Relaxed structures from a DFT study of interstitial H near the interface of Si3N4 on Si(001)

They can include metastable forms and reference structures, such as a clean host or a free molecule. Learned potentials proposed many of the starting structures, and made any amorphous part.

A periodic cell (H19N72Si163, charge -1), relaxed in r2SCAN:
254
Lattice="11.5491 0 0 0 11.5491 0 0.5542 0.4135 28.1478" pbc="T T T"
N 6.865 3.531 0.029
Si 6.498 8.955 0.043
N 11.426 4.973 0.088
N 6.507 10.648 0.096
N 4.11 0.138 0.528
N 4.028 3.895 0.462
Si 9.72 0.443 0.726
Si 9.937 4.533 0.956
Si 9.631 8.479 1.027
Si 2.466 3.412 1.125
Si 5.633 3.787 1.202
Si 2.508 11.451 1.208
Si 2.762 7.688 1.314
Si 5.598 11.403 1.389
Si 5.157 7.82 1.533
Si 9.97 2.339 2.184
Si 2.089 5.621 2.319
Si 9.742 6.364 2.365
Si 5.857 5.799 2.497
Si 9.609 10.232 2.503
Si 5.968 1.9 2.56
Si 2.129 9.596 2.578
Si 2.253 1.755 2.682
Si 5.691 9.669 2.915
Si 8.024 2.136 3.698
Si 0.159 6.034 3.689
Si 0.191 2.124 3.774
Si 7.85 6.029 3.761
Si 11.622 9.863 3.775
Si 3.932 5.753 3.872
Si 4.124 1.91 4.042
Si 7.797 9.849 3.954
Si 3.817 9.715 4.211
Si 0.164 4.087 5.1
Si 7.907 4.055 5.101
Si 0.149 7.902 5.14
Si 0.149 0.208 5.194
Si 7.869 0.264 5.228
Si 7.835 7.873 5.228
Si 4.025 3.91 5.29
Si 3.933 7.68 5.31
Si 3.987 0.105 5.487
Si 9.807 4.039 6.508
Si 9.79 7.844 6.549
Si 9.791 0.168 6.599
Si 2.044 4.016 6.558
Si 6 4.012 6.552
Si 2.006 7.833 6.609
Si 5.915 7.825 6.592
Si 1.998 0.191 6.688
Si 5.991 0.177 6.687
Si 9.795 2.138 7.919
Si 9.795 5.932 7.931
Si 9.791 9.755 7.949
Si 2.024 2.142 7.989
Si 5.958 2.136 7.985
Si 2.041 5.919 7.955
Si 5.954 5.916 7.952
Si 5.958 9.743 7.971
Si 2.054 9.755 7.972
Si 3.992 2.146 9.302
Si 7.893 2.138 9.323
Si 3.996 5.946 9.283
Si 7.873 5.935 9.312
Si 11.697 5.922 9.334
Si 7.87 9.729 9.341
Si 4.007 9.765 9.305
Si 11.672 2.14 9.355
Si 11.703 9.736 9.35
Si 4.007 0.173 10.6
Si 7.879 0.171 10.612
Si 11.705 0.162 10.634
Si 3.988 4.065 10.685
Si 7.869 4.057 10.721
Si 11.705 4.055 10.745
Si 4.005 7.837 10.698
Si 7.861 7.808 10.74
Si 11.716 7.809 10.745
Si 5.938 0.211 11.934
Si 2.097 0.193 11.966
Si 9.788 11.66 11.978
Si 2.103 4.077 12.102
Si 5.904 4.08 12.05
Si 9.789 4.068 12.098
Si 2.11 7.825 12.122
Si 5.908 7.822 12.103
Si 9.787 7.779 12.109
Si 5.875 2.121 13.319
Si 9.809 2.053 13.271
Si 2.07 9.844 13.344
Si 5.966 9.857 13.293
Si 2.144 2.098 13.356
Si 9.787 9.745 13.37
Si 2.136 5.931 13.607
Si 5.876 5.912 13.568
Si 9.796 5.92 13.599
Si 7.854 2.021 14.526
Si 11.732 2.017 14.602
Si 4.04 10.003 14.598
Si 7.852 9.725 14.698
Si 11.704 9.767 14.729
Si 4.02 2.192 14.801
Si 7.807 5.854 14.93
Si 11.76 5.926 14.991
Si 4.023 5.93 15.126
Si 7.857 11.722 15.919
Si 4.117 8.214 16.023
Si 11.649 11.717 16.032
Si 4.012 0.277 16.133
Si 7.879 3.747 16.068
Si 11.731 3.794 16.097
Si 7.758 7.86 16.19
Si 11.844 7.969 16.266
Si 4.001 3.821 16.575
H 9.62 9.777 17.132
Si 9.688 0.681 17.285
Si 9.81 3.164 17.281
Si 9.747 8.29 17.325
Si 2.352 8.679 17.443
Si 6.039 11.727 17.379
Si 1.999 11.783 17.42
Si 5.899 8.55 17.524
Si 6.185 3.252 17.633
Si 1.823 3.336 17.739
N 6.092 10.169 18.189
N 2.121 10.245 18.293
N 6.296 1.585 18.426
N 1.643 1.66 18.465
N 2.756 7.491 18.642
N 9.826 4.03 18.854
N 6.667 4.378 18.923
N 1.358 4.557 18.944
N 5.641 7.473 18.868
H 6.833 10.14 18.902
H 6.374 6.774 18.962
H 11.599 7.244 18.979
N 11.16 9.886 19.439
Si 9.951 11.148 19.395
N 4.027 5.172 19.46
Si 4.157 6.907 19.522
Si 9.857 8.711 19.627
Si 8.246 4.102 19.652
Si 1.358 7.383 19.653
Si 11.348 4.269 19.759
Si 1.261 10.147 19.842
Si 0.799 1.381 20.03
N 8.778 10.075 20.117
N 10.688 0.879 20.196
Si 6.449 1.724 20.185
Si 5.39 4.353 20.175
Si 2.481 4.919 20.287
H 10.061 1.655 20.382
N 7.864 2.643 20.573
N 0.518 2.935 20.633
N 5.15 2.749 20.67
N 1.628 8.761 20.689
N 1.611 11.564 20.78
N 1.724 6.332 20.889
H 6.215 8.771 20.908
H 4.027 10.114 20.895
N 9.351 7.77 21.002
N 8.413 5.068 21.07
N 10.964 5.06 21.277
N 4.093 7.198 21.307
N 6.031 0.597 21.457
N 5.8 5.15 21.646
H 6.529 5.849 21.616
Si 8.395 9.228 21.613
Si 9.618 6.155 21.694
Si 2.495 7.702 21.731
N 6.662 9.241 21.695
N 3.123 4.345 21.795
N 4.043 10.407 21.872
Si 11.277 3.468 22.038
Si 8.33 3.6 21.971
Si 4.925 1.826 22.121
Si 4.291 5.684 22.24
Si 2.692 11.497 22.177
N 3.223 1.585 22.292
Si 5.763 10.611 22.253
N 9.803 2.772 22.357
H 11.68 8.777 22.684
Si 2.527 3.077 22.817
H 11.041 11.55 22.82
N 0.841 2.948 23.191
N 11.356 7.999 23.24
N 8.974 9.542 23.238
N 2.365 8.069 23.346
N 9.286 6.42 23.408
H 4.934 8.211 23.588
N 8.016 3.812 23.682
N 2.159 10.855 23.704
N 8.265 0.954 23.848
N 5.468 2.042 23.786
N 10.919 11.482 23.83
Si 9.13 2.421 23.884
N 1.444 5.679 23.91
N 4.24 5.86 23.924
Si 9.811 8.081 23.887
N 6.167 10.866 23.944
Si 1.078 7.323 24.213
Si 9.25 11.074 24.194
H 0.674 5.13 24.273
Si 3.003 9.349 24.254
Si 6.631 0.914 24.416
N 3.087 3.453 24.368
N 4.643 8.776 24.374
Si 8.403 5.328 24.47
Si 2.834 5.135 24.718
Si 12.001 2.652 24.825
Si 0.852 11.397 24.753
N 7.047 6.287 24.886
Si 5.502 5.614 25.026
N 10.287 2.492 25.059
Si 4.48 2.759 25.065
Si 5.712 9.76 25.197
N 1.251 1.368 25.556
N 9.922 8.364 25.6
H 2.603 9.356 25.645
N 5.265 4.095 25.793
N 0.968 7.564 25.84
N 11.99 4.026 25.851
N 8.806 10.864 25.879
N 9.133 4.873 25.997
N 11.996 10.441 26.076
N 6.564 1.009 26.162
Si 10.346 3.725 26.217
N 3.912 1.674 26.291
N 6.981 8.841 26.287
Si 6.77 7.063 26.439
Si 11.562 8.772 26.358
Si 8.764 9.254 26.394
N 4.787 10.513 26.398
N 2.84 5.249 26.462
N 5.203 6.482 26.584
H 4.026 9.968 26.782
Si 5.024 0.559 26.947
Si 2.29 1.651 26.93
Si 7.977 0.41 27.026
Si 1.427 4.532 27.124
Si 4.45 5.015 27.059
H 10.291 3.254 27.601
Si 8.593 5.076 27.664
N 7.799 6.577 27.685
Si 11.974 10.965 27.729
N 8.985 1.352 27.923
N 2.042 3.128 27.93
H 12.014 6.385 28.033
H 2.926 8.3 28.037
N 2.001 11.811 27.976
H 7.766 2.976 28.127
H 8.39 7.316 28.058
N 8.773 9.021 28.116
N 11.494 9.232 28.087

A periodic cell (H19N72Si163, charge +1), relaxed in r2SCAN:
254
Lattice="11.5491 0 0 0 11.5491 0 0.5542 0.4135 28.1478" pbc="T T T"
N 6.858 3.53 0.02
N 11.405 4.985 0.075
Si 6.518 8.971 0.107
N 6.534 10.662 0.135
H 0.103 5.95 0.259
N 4.036 3.941 0.459
N 4.14 0.228 0.581
Si 9.729 0.453 0.779
Si 9.928 4.53 0.978
Si 2.48 3.448 1.139
Si 9.649 8.469 1.055
Si 5.642 3.803 1.212
Si 2.535 11.503 1.247
Si 2.786 7.721 1.355
Si 5.626 11.434 1.435
Si 5.175 7.827 1.571
Si 9.971 2.353 2.222
Si 2.108 5.649 2.35
Si 9.753 6.363 2.385
Si 5.875 5.803 2.518
Si 9.616 10.231 2.517
Si 5.983 1.93 2.588
Si 2.145 9.635 2.598
Si 2.255 1.798 2.704
Si 5.702 9.686 2.943
Si 8.031 2.155 3.73
Si 0.17 6.047 3.711
Si 0.196 2.144 3.799
Si 7.861 6.038 3.783
Si 0.084 9.883 3.788
Si 3.952 5.763 3.892
Si 7.807 9.861 3.974
Si 4.131 1.929 4.059
Si 3.826 9.73 4.236
Si 0.17 4.103 5.121
Si 7.918 4.069 5.126
Si 0.155 0.223 5.208
Si 7.875 0.276 5.245
Si 0.155 7.919 5.15
Si 7.844 7.884 5.244
Si 4.031 3.922 5.309
Si 3.938 7.692 5.325
Si 3.992 0.122 5.501
Si 9.816 4.053 6.525
Si 9.797 0.178 6.61
Si 2.049 4.026 6.572
Si 6.006 4.023 6.566
Si 2.01 7.84 6.619
Si 5.921 7.832 6.601
Si 9.797 7.854 6.559
Si 2.002 0.2 6.699
Si 5.995 0.187 6.698
Si 9.8 2.147 7.926
Si 9.8 5.944 7.941
Si 2.026 2.15 7.996
Si 5.961 2.145 7.992
Si 2.042 5.927 7.965
Si 5.957 5.925 7.961
Si 5.959 9.75 7.976
Si 2.056 9.762 7.979
Si 9.794 9.764 7.955
Si 7.896 2.145 9.322
Si 3.994 2.15 9.304
Si 7.875 5.941 9.314
Si 11.699 5.927 9.341
Si 3.998 5.951 9.287
Si 7.872 9.733 9.34
Si 4.008 9.768 9.308
Si 11.674 2.145 9.357
Si 11.705 9.739 9.354
Si 4.006 0.177 10.598
Si 7.879 0.175 10.603
Si 11.705 0.167 10.63
Si 3.987 4.067 10.684
Si 7.87 4.061 10.718
Si 11.704 4.057 10.746
Si 4.005 7.84 10.699
Si 7.86 7.812 10.738
Si 11.715 7.812 10.747
Si 5.94 0.213 11.923
Si 2.094 0.195 11.959
Si 5.904 4.079 12.043
Si 9.785 11.661 11.967
Si 2.1 4.075 12.098
Si 9.786 4.066 12.094
Si 2.108 7.824 12.119
Si 5.908 7.821 12.098
Si 9.784 7.777 12.105
Si 9.798 2.05 13.262
Si 2.138 2.095 13.35
Si 5.875 2.119 13.309
Si 2.065 9.845 13.331
Si 5.969 9.86 13.277
Si 9.781 9.747 13.354
Si 2.131 5.927 13.599
Si 5.875 5.906 13.556
Si 9.79 5.915 13.591
Si 7.847 2.014 14.523
Si 11.72 2.009 14.588
Si 4.04 10.006 14.57
Si 7.851 9.726 14.683
Si 11.695 9.766 14.709
Si 4.02 2.184 14.783
Si 7.802 5.842 14.919
Si 11.751 5.92 14.979
Si 4.021 5.92 15.107
Si 7.843 11.714 15.916
Si 4.122 8.208 15.978
Si 11.635 11.709 16.016
Si 4.011 0.269 16.115
Si 7.87 3.738 16.069
Si 11.711 3.786 16.079
Si 7.755 7.854 16.159
Si 11.826 7.968 16.242
Si 3.998 3.806 16.553
H 9.592 9.776 17.161
Si 9.676 0.671 17.277
Si 9.799 3.146 17.274
Si 9.729 8.285 17.311
Si 2.35 8.665 17.383
Si 6.023 11.702 17.376
Si 1.994 11.769 17.381
Si 5.899 8.534 17.483
Si 6.173 3.23 17.627
Si 1.813 3.311 17.694
N 6.08 10.142 18.186
N 2.122 10.228 18.258
N 1.634 1.64 18.446
N 6.271 1.557 18.442
N 2.76 7.439 18.564
N 5.653 7.418 18.804
N 9.818 3.993 18.869
N 6.667 4.342 18.937
N 1.348 4.516 18.919
H 6.371 6.697 18.851
H 11.564 7.188 18.89
H 6.846 10.11 18.87
N 4.028 5.121 19.439
Si 4.166 6.856 19.43
N 11.147 9.879 19.426
Si 9.938 11.141 19.384
Si 1.338 7.323 19.524
Si 9.85 8.695 19.618
Si 8.241 4.061 19.661
Si 11.343 4.243 19.748
Si 1.254 10.12 19.776
Si 0.784 1.376 19.988
N 8.78 10.057 20.142
N 10.689 0.856 20.208
Si 6.425 1.696 20.184
Si 5.394 4.332 20.177
Si 2.48 4.872 20.243
H 10.063 1.632 20.398
N 7.845 2.602 20.603
N 0.526 2.917 20.638
N 1.607 8.709 20.592
N 5.147 2.734 20.704
N 1.62 11.544 20.746
N 1.683 6.284 20.796
H 6.241 8.816 20.898
N 9.387 7.759 21.033
N 8.404 5.036 21.085
N 4.083 7.19 21.214
N 10.958 5.039 21.277
H 3.92 9.75 21.266
N 5.945 0.545 21.469
N 5.795 5.15 21.646
H 6.543 5.829 21.605
Si 2.465 7.613 21.571
Si 8.417 9.211 21.631
Si 9.61 6.124 21.69
N 6.673 9.23 21.726
N 3.114 4.384 21.8
Si 11.266 3.453 22.032
Si 8.327 3.568 21.985
Si 4.923 1.829 22.15
N 3.985 10.317 22.117
Si 4.3 5.719 22.216
Si 2.603 11.598 22.157
N 3.21 1.618 22.303
Si 5.829 10.599 22.319
N 9.804 2.739 22.369
H 11.637 8.711 22.549
Si 2.52 3.126 22.817
H 11.034 11.53 22.836
N 0.844 2.994 23.199
N 2.432 8.099 23.167
N 8.974 9.524 23.273
N 9.341 6.418 23.423
N 11.415 8.154 23.36
Si 3.224 9.511 23.585
N 8.028 3.801 23.7
N 2.136 10.878 23.696
N 5.465 2.027 23.811
N 10.916 11.484 23.848
N 8.25 0.933 23.868
Si 9.134 2.403 23.902
N 4.251 5.923 23.922
Si 9.83 8.083 23.913
N 1.467 5.773 23.966
N 6.114 10.835 24.019
Si 1.194 7.437 24.114
Si 9.249 11.066 24.22
H 0.675 5.261 24.345
N 3.101 3.487 24.367
Si 6.623 0.9 24.468
Si 8.436 5.317 24.483
H 4.327 7.848 24.615
N 4.454 8.852 24.555
Si 2.863 5.157 24.725
Si 12.01 2.68 24.828
Si 0.841 11.431 24.777
N 7.078 6.277 24.893
Si 5.533 5.611 25.012
N 10.302 2.489 25.07
Si 4.482 2.767 25.078
Si 5.655 9.764 25.317
N 1.286 1.397 25.539
N 9.994 8.358 25.642
N 5.245 4.12 25.795
N 11.996 4.058 25.849
N 1.175 7.832 25.769
N 8.82 10.844 25.899
N 9.15 4.869 26.013
N 12.028 10.503 26.117
N 6.586 1.018 26.202
Si 10.355 3.717 26.237
N 3.93 1.687 26.299
N 6.978 8.837 26.292
Si 6.788 7.065 26.445
H 1.835 7.352 26.37
Si 11.558 8.882 26.397
Si 8.771 9.237 26.42
N 2.82 5.342 26.469
N 5.199 6.521 26.54
N 4.793 10.555 26.528
H 3.933 10.098 26.804
Si 2.313 1.671 26.938
Si 5.05 0.613 27.017
Si 8.005 0.408 27.062
Si 1.427 4.54 27.138
Si 4.45 5.063 27.067
H 10.345 3.253 27.622
Si 8.598 5.07 27.68
N 7.805 6.572 27.685
Si 12.005 11.018 27.792
N 9.034 1.357 27.917
N 2.079 3.153 27.91
N 2.038 11.842 27.992
H 7.759 2.977 28.133
H 8.358 7.306 28.116
H 2.972 8.34 28.07
N 8.787 9.014 28.131
N 11.526 9.239 28.106

A periodic cell (H19N72Si163, charge +1), relaxed in r2SCAN:
254
Lattice="11.5491 0 0 0 11.5491 0 0.5542 0.4135 28.1478" pbc="T T T"
N 6.858 3.527 0.022
N 11.394 5.039 0.081
Si 6.591 8.949 0.101
N 6.562 10.633 0.126
H 0.126 5.985 0.307
N 4.04 3.969 0.455
N 4.157 0.203 0.568
Si 9.71 0.463 0.803
Si 9.921 4.561 0.979
Si 9.735 8.459 0.987
Si 2.483 3.481 1.143
Si 5.642 3.805 1.212
Si 2.545 11.527 1.245
Si 2.816 7.736 1.339
Si 5.647 11.417 1.419
Si 5.213 7.827 1.565
Si 9.965 2.373 2.221
Si 2.126 5.672 2.35
Si 9.773 6.386 2.383
Si 5.89 5.803 2.522
Si 9.632 10.207 2.484
Si 5.987 1.924 2.578
Si 2.162 9.648 2.584
Si 2.27 1.82 2.7
Si 5.721 9.683 2.939
Si 8.033 2.165 3.726
Si 0.186 6.058 3.709
Si 0.202 2.152 3.788
Si 7.877 6.052 3.782
Si 0.097 9.887 3.774
Si 3.967 5.773 3.894
Si 7.83 9.851 3.96
Si 4.143 1.934 4.059
Si 3.84 9.737 4.226
Si 0.183 4.109 5.114
Si 7.929 4.079 5.122
Si 0.165 7.929 5.147
Si 0.165 0.229 5.197
Si 7.893 0.274 5.229
Si 7.854 7.889 5.248
Si 4.045 3.929 5.307
Si 3.948 7.702 5.324
Si 4.004 0.126 5.497
Si 9.828 4.06 6.521
Si 9.809 0.183 6.604
Si 2.061 4.032 6.568
Si 6.019 4.033 6.565
Si 2.019 7.848 6.617
Si 5.93 7.84 6.604
Si 9.809 7.861 6.56
Si 2.012 0.203 6.692
Si 6.012 0.188 6.688
Si 9.811 2.152 7.921
Si 9.811 5.949 7.94
Si 5.976 2.148 7.984
Si 2.037 2.154 7.99
Si 2.052 5.933 7.963
Si 5.966 5.933 7.963
Si 2.066 9.768 7.978
Si 5.97 9.757 7.977
Si 9.805 9.771 7.954
Si 4.006 2.155 9.298
Si 7.908 2.151 9.32
Si 7.886 5.948 9.315
Si 11.71 5.932 9.341
Si 4.006 5.957 9.288
Si 7.883 9.74 9.342
Si 4.017 9.775 9.308
Si 11.685 2.151 9.353
Si 11.715 9.746 9.354
Si 4.015 0.185 10.597
Si 7.889 0.183 10.605
Si 11.714 0.175 10.629
Si 3.997 4.071 10.682
Si 7.879 4.067 10.717
Si 11.714 4.061 10.745
Si 4.013 7.847 10.7
Si 7.871 7.819 10.741
Si 11.725 7.818 10.748
Si 5.948 0.221 11.923
Si 2.102 0.203 11.959
Si 5.913 4.084 12.044
Si 9.797 11.67 11.968
Si 2.11 4.079 12.098
Si 9.796 4.071 12.093
Si 2.117 7.831 12.121
Si 5.916 7.828 12.1
Si 9.795 7.783 12.109
Si 5.882 2.125 13.312
Si 9.806 2.057 13.266
Si 2.072 9.854 13.331
Si 5.975 9.869 13.278
Si 2.144 2.101 13.352
Si 9.794 9.756 13.356
Si 2.139 5.931 13.601
Si 5.881 5.912 13.559
Si 9.801 5.918 13.594
Si 7.854 2.017 14.527
Si 11.727 2.019 14.593
Si 4.045 10.018 14.573
Si 7.861 9.736 14.678
Si 11.707 9.776 14.715
Si 4.025 2.188 14.788
Si 7.81 5.845 14.919
Si 11.762 5.923 14.986
Si 4.026 5.926 15.112
Si 7.851 11.717 15.923
Si 4.122 8.218 15.976
Si 11.643 11.722 16.022
Si 4.014 0.277 16.125
Si 7.872 3.741 16.072
Si 11.72 3.79 16.093
Si 7.768 7.863 16.149
Si 11.838 7.974 16.247
Si 3.998 3.805 16.564
H 9.611 9.786 17.149
Si 9.684 0.676 17.285
Si 9.801 3.15 17.278
Si 9.739 8.295 17.307
Si 2.357 8.677 17.395
Si 6.029 11.698 17.383
Si 1.994 11.784 17.397
Si 5.909 8.532 17.468
Si 6.175 3.22 17.632
Si 1.814 3.31 17.724
N 6.078 10.134 18.186
N 2.112 10.243 18.264
N 1.633 1.64 18.481
N 6.281 1.551 18.45
N 2.773 7.437 18.561
H 6.386 6.67 18.809
N 5.665 7.386 18.76
N 9.814 3.996 18.871
N 6.66 4.337 18.939
N 1.345 4.529 18.938
H 11.58 7.186 18.917
H 6.829 10.099 18.886
N 4.026 5.107 19.445
Si 4.186 6.838 19.408
Si 9.932 11.152 19.401
Si 1.356 7.333 19.545
N 11.136 9.884 19.453
Si 9.827 8.706 19.613
Si 8.236 4.066 19.662
Si 11.339 4.247 19.752
Si 1.249 10.145 19.79
Si 0.788 1.368 20.04
N 8.753 10.071 20.128
N 10.679 0.862 20.235
Si 6.425 1.689 20.2
Si 5.385 4.304 20.178
Si 2.475 4.89 20.259
H 10.058 1.647 20.397
N 7.834 2.615 20.607
N 1.641 8.735 20.567
N 5.117 2.708 20.696
N 0.514 2.924 20.654
N 1.746 6.329 20.827
N 1.604 11.534 20.805
N 9.312 7.757 20.997
H 6.163 8.695 20.992
H 3.95 10.051 20.98
N 8.399 5.043 21.084
N 4.161 7.175 21.198
N 10.96 5.062 21.269
N 5.998 0.565 21.502
Si 2.578 7.71 21.531
H 6.527 5.793 21.603
Si 8.366 9.211 21.601
N 5.793 5.097 21.664
Si 9.602 6.141 21.678
N 6.631 9.213 21.738
N 3.096 4.37 21.811
N 3.995 10.371 21.949
Si 11.254 3.48 22.037
Si 8.308 3.58 21.985
Si 4.9 1.806 22.149
Si 4.292 5.69 22.198
Si 2.661 11.489 22.211
Si 5.718 10.58 22.265
N 3.189 1.575 22.361
N 9.791 2.766 22.378
H 11.604 8.753 22.464
Si 2.511 3.103 22.83
H 11.023 11.589 22.801
N 11.332 7.988 23.07
N 2.44 8.095 23.127
N 0.828 3.038 23.213
N 8.969 9.529 23.241
N 9.307 6.411 23.419
N 7.996 3.799 23.701
N 5.449 2.031 23.817
Si 9.831 8.078 23.834
N 2.087 10.872 23.804
N 10.89 11.527 23.811
N 8.221 0.93 23.857
Si 9.11 2.405 23.899
N 4.222 5.943 23.903
Si 1.123 7.426 23.937
H 4.547 8.11 23.979
N 6.032 10.803 23.997
N 1.37 5.788 24.08
Si 9.233 11.071 24.18
Si 2.587 9.299 24.292
Si 6.589 0.878 24.439
N 3.09 3.521 24.373
H 0.601 5.274 24.502
Si 8.407 5.313 24.472
Si 2.832 5.191 24.735
Si 11.986 2.754 24.836
N 4.338 8.726 24.773
Si 0.782 11.566 24.787
N 7.05 6.285 24.877
Si 5.504 5.623 24.988
N 10.281 2.509 25.069
Si 4.473 2.79 25.073
N 1.439 8.442 25.34
Si 5.663 9.803 25.335
N 1.293 1.498 25.538
H 4.19 8.035 25.539
N 10.119 8.391 25.561
N 5.238 4.146 25.794
N 11.946 4.098 25.891
N 8.816 10.826 25.858
N 9.114 4.88 26.009
N 11.897 10.716 26.149
N 6.57 0.968 26.182
Si 10.308 3.72 26.25
N 3.929 1.717 26.308
N 6.997 8.836 26.267
Si 11.673 9.041 26.279
Si 6.779 7.07 26.425
Si 8.841 9.218 26.367
N 2.811 5.36 26.472
N 5.167 6.562 26.517
N 4.73 10.549 26.515
Si 2.308 1.724 26.945
Si 5.028 0.617 27.004
Si 8.009 11.93 27.035
Si 4.435 5.084 27.061
H 4.121 9.983 27.094
Si 1.413 4.587 27.153
H 10.276 3.254 27.633
Si 8.585 5.076 27.679
N 7.779 6.574 27.675
Si 12.001 11.086 27.834
N 9.038 1.331 27.892
N 2.071 3.197 27.923
H 3.002 8.34 28.049
N 11.616 9.249 28.034
N 2.04 11.891 27.995
H 7.757 2.973 28.129
H 8.354 7.301 28.092
N 8.857 8.987 28.072
